Relaxed crystal structures

HfO2 (Pca21), relaxed in PBE0:
{"group": "Pca2_1", "cell": {"a": 5.243, "b": 5.034, "c": 5.062}, "sites": [["Hf", "4a", 0.0325, 0.2332, 0], ["O", "4a", 0.1341, 0.4307, 0.358], ["O", "4a", 0.2321, 0.9622, 0.7492]]}

ZnHfO3 (R-3c), relaxed in PBE0:
{"group": "R-3c", "cell": {"a": 5.324, "c": 14.478}, "sites": [["Zn", "6a", 0, 0, 0.25], ["Hf", "6b", 0, 0, 0], ["O", "18e", 0.3606, 0, 0.25]]}

ZnHfO3 (R-3), relaxed in PBE0:
{"group": "R-3", "cell": {"a": 5.344, "c": 14.084}, "sites": [["Zn", "6c", 0, 0, 0.3627], ["Hf", "6c", 0, 0, 0.1464], ["O", "18f", 0.3057, 0.0066, 0.2474]]}
